Relaxed point defects in SrB2C2 (I4/mcm)

Each is one defect in a periodic cell, named by the atoms that it adds and removes. Nearby atoms may have rearranged, and its site needn't be the most stable one. Unless it was free, the lattice is the bulk crystal's, which may come from another functional.

Sr in place of one C atom (B24C23Sr13, charge +5, atomic moments summing to 0.5 μB), loosely relaxed in r2SCAN:
60
Lattice="8.0924 2.6975 -4.0726 -2.6975 8.0924 -4.0726 2.6975 8.0924 4.0726" pbc="T T T"
Sr 5.326 10.659 -5.931
B -0.716 7.328 -4.177
B 1.978 6.16 -4.092
C 3.58 6.26 -4.065
C 6.339 7.246 -4.062
C 0.863 7.264 -4.141
B 4.589 7.385 -4.055
B 0.782 8.823 -4.061
C -0.849 9.027 -4.107
B 7.317 11.542 -4.078
C 3.561 11.62 -4.06
C 6.242 12.632 -4.141
B 4.642 12.739 -4.099
B 6.139 14.242 -4.122
C 4.531 14.334 -4.098
C 7.249 15.343 -4.095
B 7.363 16.938 -4.095
B 6.13 8.845 -4.009
C 4.543 8.927 -4.005
C 1.836 9.92 -3.994
C 7.22 9.931 -4.021
B 3.437 10.027 -4.008
B 1.98 11.509 -4.002
C 7.253 4.55 -3.803
B 6.883 5.988 -3.836
Sr 3.115 2.652 -2.134
Sr -0.029 5.799 -2.127
Sr 7.93 13.479 -2.141
Sr 5.404 16.163 -2.083
Sr 2.728 8.134 -2.004
Sr 8.104 8.063 -2.007
Sr 0.013 10.798 -1.98
Sr 5.401 10.809 -2.035
Sr 2.744 13.478 -2.041
Sr 5.278 5.399 -1.86
Sr 0.37 3.031 -1.733
B 2.174 4.874 -0.242
C 6.266 8.936 -0.05
B 7.367 10.023 -0.097
B 3.487 11.573 -0.093
C 7.258 11.658 -0.061
C 0.873 14.379 -0.05
C 1.811 6.314 -0.007
C 4.527 7.242 0.026
B 6.147 7.337 -0.004
B 0.721 7.393 0.025
B 4.657 8.854 0.014
C 0.843 8.968 0.037
C 8.972 9.935 -0.029
C 3.57 9.961 0.026
B 1.937 10.051 0.026
C 1.865 11.668 0.024
C 4.564 12.658 0.005
B 0.769 12.765 -0.004
B 6.177 12.761 -0.013
C 3.606 4.518 0.067
B 3.441 6.148 0.06
B 8.807 11.486 0.056
B 0.601 1.478 0.255
Sr 2.666 7.978 1.97

B in place of one C atom (B25C23Sr12, charge -1), relaxed in r2SCAN:
60
Lattice="8.0924 2.6975 -4.0726 -2.6975 8.0924 -4.0726 2.6975 8.0924 4.0726" pbc="T T T"
Sr 5.389 10.784 -6.125
C 7.209 4.523 -4.073
B 1.94 6.133 -4.075
B 7.278 6.147 -4.079
C 3.539 6.239 -4.072
C 0.866 7.221 -4.072
C 6.185 7.235 -4.07
B -0.752 7.299 -4.074
B 4.599 7.343 -4.076
B 0.749 8.829 -4.066
B 6.133 8.841 -4.071
C -0.868 8.875 -4.064
C 4.509 8.952 -4.074
C 1.822 9.946 -4.069
C 7.232 9.927 -4.07
B 3.437 10.043 -4.069
B 7.332 11.537 -4.081
B 1.958 11.565 -4.077
C 3.562 11.641 -4.069
C 6.249 12.628 -4.069
B 4.64 12.733 -4.072
B 6.154 14.232 -4.067
C 4.543 14.341 -4.066
C 7.233 15.318 -4.062
B 7.335 16.923 -4.076
Sr 5.412 5.405 -2.055
Sr 8.102 8.087 -2.067
Sr -0.001 10.8 -2.075
Sr 2.7 2.695 -1.999
Sr 0.001 5.4 -2.001
Sr 2.694 8.087 -2.033
Sr 5.393 10.794 -2.04
Sr 2.706 13.484 -2.032
Sr 8.091 13.465 -2.016
Sr 5.391 16.192 -2.043
B 0.753 1.888 0.007
B 0.867 3.557 -0.002
C 3.615 4.596 -0.006
B 2.015 4.721 -0.007
B 3.495 6.191 0.004
C 1.888 6.31 0.003
C 4.565 7.268 0.002
B 6.168 7.35 0
B 0.77 7.359 0.004
B 4.651 8.859 -0.001
C 0.848 8.952 -0.007
C 6.263 8.951 -0.003
C 3.554 9.937 -0.01
C 8.952 9.923 0.002
B 1.935 10.038 -0.011
B 7.341 10.037 -0.005
B 3.452 11.538 0.005
B 8.838 11.528 0.003
C 1.839 11.633 -0.003
C 7.226 11.634 -0.001
C 4.533 12.624 -0.008
B 0.751 12.718 0.006
B 6.143 12.722 0.002
C 0.859 14.311 -0.006
Sr 2.7 8.12 2.056
